Relaxed structures from a DFT study of one Sb atom on free-standing pristine monolayer 1H-WSe2

They can include metastable forms and reference structures, such as a clean host or a free molecule. Learned potentials proposed many of the starting structures, and made any amorphous part.

A slab (SbSe54W27, net moment 1 μB), relaxed in r2SCAN+rVV10:
82
Lattice="14.8463 8.5715 0 -14.8463 8.5715 0 0 0 17" pbc="T T F"
Se -1.649 0.95 5.628
Se -6.601 3.811 5.603
Se -3.304 3.823 5.585
Se 0.004 3.82 5.591
Se 3.3 3.81 5.605
Se 6.6 3.811 5.603
Se -11.55 6.668 5.609
Se -8.25 6.668 5.602
Se -4.951 6.67 5.602
Se -1.649 6.666 5.607
Se 1.651 6.67 5.603
Se 4.949 6.667 5.602
Se 8.25 6.667 5.608
Se -13.186 9.521 5.586
Se -9.894 9.524 5.602
Se -6.598 9.525 5.605
Se -3.299 9.524 5.603
Se -0.001 9.523 5.603
Se 3.298 9.524 5.605
Se 6.594 9.524 5.602
Se 9.883 9.52 5.581
Se -4.95 12.379 5.603
Se -1.65 12.381 5.608
Se 1.651 12.378 5.603
Se 4.947 12.382 5.602
Se -3.303 15.233 5.597
Se 0.005 15.233 5.594
W 11.503 10.496 7.246
W 0.042 1.92 7.255
W -8.251 4.764 7.268
W -4.946 4.764 7.266
W -1.652 4.751 7.265
W 1.647 4.766 7.268
W 4.951 4.764 7.269
W -13.206 7.628 7.27
W -9.896 7.622 7.27
W -6.601 7.619 7.269
W -3.302 7.62 7.27
W 0.002 7.62 7.27
W 3.301 7.619 7.27
W 6.596 7.621 7.269
W 9.905 7.63 7.267
W -11.548 10.47 7.266
W -8.248 10.479 7.27
W -4.948 10.476 7.271
W -1.65 10.473 7.27
W 1.648 10.475 7.271
W 4.948 10.479 7.269
W 8.249 10.471 7.265
W -6.597 13.331 7.271
W -3.306 13.334 7.27
W 0.007 13.336 7.269
W 3.298 13.331 7.27
W -1.646 16.152 7.268
Se -1.653 0.959 8.875
Se 1.65 0.956 8.943
Se -6.599 3.809 8.93
Se -3.304 3.805 8.936
Se 0.004 3.81 8.937
Se 3.299 3.809 8.931
Se 6.598 3.811 8.937
Se -11.551 6.67 8.933
Se -8.25 6.667 8.936
Se -4.95 6.666 8.935
Se -1.651 6.66 8.931
Se 1.651 6.668 8.937
Se 4.95 6.667 8.937
Se 8.252 6.671 8.932
Se -9.898 9.525 8.935
Se -6.599 9.524 8.935
Se -3.299 9.523 8.937
Se -0.001 9.523 8.938
Se 3.3 9.524 8.935
Se 6.599 9.526 8.934
Se 9.9 9.531 8.939
Se -4.95 12.379 8.938
Se -1.649 12.381 8.933
Se 1.65 12.379 8.938
Se 4.949 12.383 8.937
Se -3.303 15.234 8.942
Se 0.003 15.234 8.944
Sb 13.193 9.494 11.419

A slab (SbSe54W27, net moment 1 μB), relaxed in r2SCAN+rVV10:
82
Lattice="14.8463 8.5715 0 -14.8463 8.5715 0 0 0 17" pbc="T T F"
Se -1.65 0.952 5.262
Se 1.648 0.952 5.262
Se -6.601 3.81 5.26
Se -3.301 3.811 5.259
Se -0.001 3.807 5.263
Se 3.299 3.811 5.259
Se 6.598 3.81 5.26
Se -11.55 6.668 5.263
Se -8.25 6.667 5.261
Se -4.95 6.667 5.26
Se -1.65 6.665 5.261
Se 1.648 6.665 5.261
Se 4.948 6.667 5.26
Se 8.248 6.667 5.261
Se 11.548 6.668 5.263
Se -9.897 9.523 5.259
Se -6.599 9.524 5.26
Se -3.3 9.523 5.26
Se -0.001 9.522 5.26
Se 3.298 9.523 5.26
Se 6.597 9.524 5.26
Se 9.895 9.523 5.259
Se -4.949 12.382 5.261
Se -1.652 12.38 5.259
Se 1.65 12.38 5.259
Se 4.947 12.382 5.261
Se -0.001 15.239 5.262
W -3.303 1.906 6.923
W -0.001 1.904 6.93
W 3.301 1.906 6.923
W -8.25 4.762 6.927
W -4.951 4.763 6.926
W -1.651 4.761 6.927
W 1.649 4.761 6.927
W 4.949 4.763 6.926
W 8.248 4.762 6.927
W -13.199 7.619 6.93
W -9.899 7.62 6.927
W -6.6 7.619 6.926
W -3.301 7.619 6.926
W -0.001 7.618 6.927
W 3.298 7.619 6.926
W 6.598 7.619 6.926
W 9.897 7.62 6.927
W 13.197 7.62 6.93
W -8.248 10.477 6.926
W -4.949 10.476 6.926
W -1.651 10.475 6.926
W 1.649 10.475 6.926
W 4.947 10.476 6.926
W 8.246 10.477 6.926
W -3.299 13.333 6.927
W -0.001 13.33 6.923
W 3.297 13.334 6.927
Se -1.655 0.955 8.592
Se 1.653 0.955 8.592
Se -6.6 3.81 8.592
Se -3.302 3.809 8.592
Se -0.001 3.809 8.596
Se 3.3 3.809 8.592
Se 6.598 3.81 8.592
Se -11.548 6.667 8.596
Se -8.249 6.667 8.592
Se -4.95 6.667 8.592
Se -1.651 6.666 8.593
Se 1.649 6.666 8.593
Se 4.948 6.667 8.592
Se 8.247 6.667 8.593
Se 11.546 6.667 8.596
Se -9.898 9.525 8.592
Se -6.599 9.524 8.592
Se -3.3 9.523 8.592
Se -0.001 9.523 8.592
Se 3.298 9.523 8.592
Se 6.597 9.524 8.592
Se 9.896 9.525 8.592
Se -4.949 12.381 8.593
Se -1.65 12.38 8.592
Se 1.648 12.38 8.592
Se 4.947 12.381 8.593
Se -0.001 15.233 8.592
Sb -0.005 0.009 11.741

A slab (SbSe54W27, net moment 1 μB), relaxed in r2SCAN+rVV10:
82
Lattice="14.8463 8.5715 0 -14.8463 8.5715 0 0 0 17" pbc="T T F"
Se -1.65 0.953 5.227
Se 1.648 0.953 5.227
Se -6.6 3.81 5.227
Se -3.301 3.81 5.226
Se -0.001 3.808 5.227
Se 3.299 3.81 5.226
Se 6.598 3.81 5.227
Se -11.548 6.666 5.227
Se -8.249 6.667 5.228
Se -4.95 6.667 5.227
Se -1.651 6.667 5.227
Se 1.649 6.667 5.227
Se 4.948 6.667 5.227
Se 8.247 6.667 5.227
Se 11.546 6.666 5.227
Se -9.899 9.524 5.227
Se -6.599 9.524 5.227
Se -3.3 9.524 5.227
Se -0.001 9.523 5.227
Se 3.298 9.524 5.227
Se 6.597 9.524 5.227
Se 9.896 9.524 5.227
Se -4.95 12.381 5.227
Se -1.651 12.381 5.227
Se 1.649 12.381 5.227
Se 4.948 12.381 5.227
Se -0.001 15.238 5.226
W -3.301 1.906 6.892
W -0.001 1.905 6.895
W 3.299 1.906 6.892
W -8.249 4.762 6.893
W -4.95 4.762 6.893
W -1.652 4.762 6.892
W 1.65 4.762 6.892
W 4.948 4.762 6.893
W 8.247 4.762 6.893
W -9.899 7.62 6.893
W -6.6 7.619 6.893
W -3.3 7.619 6.893
W -0.001 7.618 6.893
W 3.298 7.619 6.893
W 6.598 7.619 6.893
W 9.897 7.619 6.893
W 13.196 7.618 6.892
W -8.249 10.476 6.893
W -4.95 10.476 6.893
W -1.651 10.476 6.893
W 1.649 10.476 6.893
W 4.948 10.476 6.893
W 8.247 10.477 6.893
W -3.3 13.333 6.893
W -0.001 13.333 6.893
W 3.298 13.333 6.893
W 1.648 16.19 6.892
Se 1.65 0.951 8.558
Se -6.6 3.81 8.559
Se -3.3 3.81 8.56
Se -0.001 3.811 8.558
Se 3.298 3.81 8.56
Se 6.598 3.81 8.559
Se -11.549 6.667 8.559
Se -8.25 6.667 8.559
Se -4.95 6.667 8.559
Se -1.651 6.666 8.559
Se 1.649 6.666 8.559
Se 4.948 6.667 8.559
Se 8.247 6.667 8.559
Se 11.547 6.667 8.559
Se -9.899 9.524 8.559
Se -6.6 9.524 8.559
Se -3.3 9.524 8.559
Se -0.001 9.523 8.559
Se 3.298 9.524 8.559
Se 6.597 9.524 8.559
Se 9.897 9.524 8.559
Se 13.194 9.523 8.558
Se -4.95 12.381 8.559
Se -1.651 12.381 8.559
Se 1.648 12.381 8.559
Se 4.948 12.381 8.559
Se -0.001 15.238 8.56
Sb -0.006 1.904 11.774

A slab (SbSe54W27, net moment 1 μB), relaxed in r2SCAN+rVV10:
82
Lattice="14.8463 8.5715 0 -14.8463 8.5715 0 0 0 17" pbc="T T F"
Se 11.066 6.967 6.193
Se -6.59 3.848 7.134
Se -3.277 3.925 7.135
Se 8.142 6.597 7.095
Se 4.922 6.652 7.137
Se 6.589 9.517 7.116
Se 9.92 9.648 7.082
Se 0.184 15.079 7.126
Se -1.638 1.184 7.152
Se 3.284 3.803 7.187
Se 0.03 3.918 7.151
Se -11.478 6.644 7.178
Se -8.236 6.671 7.17
Se -4.945 6.717 7.151
Se -1.64 6.728 7.165
Se 1.661 6.705 7.168
Se -9.916 9.519 7.201
Se -6.62 9.515 7.179
Se 3.306 9.53 7.161
Se -3.308 9.562 7.207
Se -0.009 9.568 7.184
Se -8.274 12.347 7.174
Se -4.96 12.312 7.206
Se 1.691 12.345 7.206
Se 4.961 12.381 7.169
Se -1.669 12.502 7.153
Se 1.627 0.95 7.294
W -2.294 15.036 7.922
W 9.889 7.602 8.586
W -3.354 2.056 8.805
W -8.227 4.76 8.824
W -4.939 4.82 8.806
W -1.622 4.841 8.842
W 4.934 4.771 8.83
W -6.598 7.619 8.839
W -3.298 7.646 8.839
W 3.321 7.634 8.826
W 6.576 7.609 8.787
W 0.012 7.655 8.836
W 4.974 10.465 8.816
W 8.247 10.48 8.765
W -6.607 13.296 8.82
W 3.317 1.927 8.884
W 0.001 2.161 8.913
W 1.662 4.823 8.854
W -13.018 7.516 8.938
W -9.862 7.603 8.865
W -5.004 10.432 8.889
W -8.259 10.456 8.858
W -1.644 10.516 8.875
W 1.677 10.46 8.857
W 0.073 13.235 8.913
W 3.341 13.321 8.871
W -3.383 13.021 9.016
Sb 14.029 8.146 9.246
Se -3.308 15.179 10.21
Se 8.309 6.694 10.38
Se 9.906 9.467 10.355
Se 3.309 3.848 10.525
Se 6.574 3.82 10.493
Se -3.321 3.929 10.5
Se -8.208 6.639 10.512
Se -4.946 6.686 10.502
Se -1.643 6.729 10.51
Se 1.677 6.727 10.507
Se 4.971 6.676 10.489
Se -9.888 9.52 10.537
Se -6.643 9.478 10.542
Se -3.301 9.517 10.525
Se 0.003 9.526 10.517
Se 3.346 9.515 10.504
Se 6.635 9.506 10.457
Se 5.005 12.347 10.502
Se 8.277 12.361 10.459
Se 1.681 1 10.561
Se 0.028 3.992 10.587
Se -11.402 6.619 10.601
Se -5.114 12.289 10.645
Se -1.61 12.304 10.635
Se 1.736 12.307 10.563
Se -1.776 1.344 10.732
Se 0.295 15.008 10.807

A slab (SbSe54W27, net moment 1 μB), relaxed in r2SCAN+rVV10:
82
Lattice="14.8463 8.5715 0 -14.8463 8.5715 0 0 0 17" pbc="T T F"
Se 0.527 14.938 6.291
Se -1.823 1.394 6.425
Se 1.775 1.06 6.64
Se -11.248 6.59 6.649
Se 0.008 4.017 6.712
Se 1.755 12.291 6.736
Se -3.331 3.917 6.836
Se 3.296 3.897 6.792
Se -8.12 6.641 6.816
Se -9.824 9.539 6.775
Se 3.312 9.518 6.846
Se 5.046 12.327 6.805
Se -6.546 3.788 6.87
Se 6.564 3.822 6.877
Se -4.904 6.707 6.885
Se 4.929 6.686 6.852
Se -1.668 6.762 6.882
Se 1.624 6.76 6.851
Se 9.855 9.445 6.914
Se -6.587 9.512 6.885
Se 6.611 9.499 6.866
Se -3.301 9.588 6.936
Se -0.066 9.602 6.888
Se -5.078 12.323 6.889
Se 8.226 6.636 6.953
Se -1.781 12.489 6.979
Se -3.342 15.158 7.141
Sb -0.631 16.703 7.601
W -0.03 2.11 8.301
W -12.882 7.531 8.252
W 3.335 1.946 8.391
W -9.796 7.604 8.431
W 0.18 13.336 8.408
W 3.386 13.319 8.417
W -3.366 1.956 8.458
W -8.202 4.752 8.499
W -4.928 4.798 8.547
W -1.631 4.809 8.493
W 1.621 4.817 8.472
W 4.899 4.783 8.516
W -6.566 7.607 8.542
W 3.287 7.638 8.524
W -0.013 7.689 8.545
W -8.269 10.467 8.518
W 1.664 10.492 8.501
W 4.967 10.467 8.511
W 6.534 7.615 8.553
W -3.299 7.668 8.581
W -5.005 10.462 8.599
W 8.24 10.462 8.55
W -1.673 10.58 8.581
W -6.683 13.277 8.61
W 9.806 7.586 8.688
W -3.658 13.24 8.7
W -1.924 15.193 9.189
Se 1.62 0.935 9.905
Se 13.168 9.395 9.994
Se -0.002 3.805 10.14
Se 3.24 3.787 10.127
Se -11.422 6.656 10.083
Se -9.949 9.508 10.115
Se 1.731 12.398 10.13
Se 4.973 12.387 10.146
Se 0.389 15.208 10.117
Se -6.586 3.818 10.197
Se -3.264 3.808 10.169
Se 6.474 3.773 10.219
Se -8.227 6.651 10.169
Se -4.933 6.678 10.238
Se -1.635 6.687 10.207
Se 1.631 6.689 10.182
Se 4.882 6.662 10.211
Se -6.667 9.48 10.224
Se 3.297 9.544 10.181
Se 6.575 9.53 10.212
Se 0.003 9.609 10.212
Se 9.903 9.583 10.221
Se -1.623 12.658 10.203
Se 8.072 6.64 10.266
Se -3.292 9.577 10.258
Se -5.169 12.247 10.38
Se 11.044 6.548 10.709

A slab (SbSe54W27, net moment 1 μB), relaxed in r2SCAN+rVV10:
82
Lattice="14.8463 8.5715 0 -14.8463 8.5715 0 0 0 17" pbc="T T F"
Se -1.645 1.489 6.446
Se -5.172 12.252 6.735
Se 1.868 12.256 6.735
Se -6.558 3.829 6.828
Se 3.258 3.831 6.827
Se 6.498 3.782 6.83
Se -3.321 3.994 6.823
Se 0.023 3.991 6.826
Se 8.165 6.616 6.809
Se -8.241 6.658 6.829
Se -4.959 6.746 6.826
Se 1.658 6.747 6.825
Se 4.938 6.659 6.829
Se -1.65 6.781 6.83
Se -9.951 9.515 6.842
Se -6.677 9.494 6.827
Se 3.376 9.496 6.828
Se 6.651 9.514 6.843
Se -3.317 9.582 6.838
Se 0.015 9.583 6.838
Se 5.046 12.355 6.831
Se -3.505 15.09 6.822
Se 0.199 15.096 6.823
Se 3.374 15.192 6.814
Se 1.603 0.964 6.87
Se 9.951 9.532 6.877
Se -1.652 12.481 6.906
W 3.256 1.935 8.503
W -3.255 2.131 8.501
W -0.035 2.12 8.501
W 8.145 4.701 8.504
W -8.194 4.763 8.504
W 4.893 4.763 8.504
W -4.968 4.867 8.504
W -1.65 4.902 8.503
W 1.669 4.869 8.503
W -13.059 7.586 8.502
W -9.886 7.594 8.504
W -6.626 7.626 8.505
W 3.323 7.627 8.504
W 6.584 7.592 8.504
W 9.747 7.571 8.502
W -3.314 7.696 8.505
W 0.013 7.696 8.505
Sb 13.186 8.57 8.498
W -5.047 10.447 8.504
W 1.744 10.45 8.504
W -8.31 10.459 8.504
W -1.65 10.51 8.504
W 5.009 10.459 8.504
W 8.29 10.504 8.503
W -3.709 13.122 8.503
W 0.406 13.126 8.503
W 3.398 13.275 8.504
W -1.653 14.598 8.502
Se 1.602 0.964 10.133
Se 9.952 9.532 10.127
Se -1.651 12.482 10.101
Se -6.557 3.828 10.18
Se 3.257 3.83 10.18
Se 6.499 3.783 10.178
Se -3.321 3.992 10.183
Se 0.023 3.989 10.179
Se 8.166 6.617 10.197
Se -8.241 6.658 10.179
Se -4.959 6.745 10.182
Se 1.658 6.745 10.183
Se 4.939 6.659 10.179
Se -1.65 6.779 10.179
Se -9.952 9.515 10.164
Se -6.678 9.494 10.182
Se 3.376 9.496 10.181
Se 6.652 9.514 10.165
Se -3.316 9.583 10.171
Se 0.015 9.583 10.171
Se 5.046 12.355 10.177
Se -3.504 15.092 10.181
Se 0.197 15.098 10.18
Se 3.373 15.193 10.192
Se -5.171 12.254 10.272
Se 1.868 12.258 10.272
Se -1.645 1.485 10.554
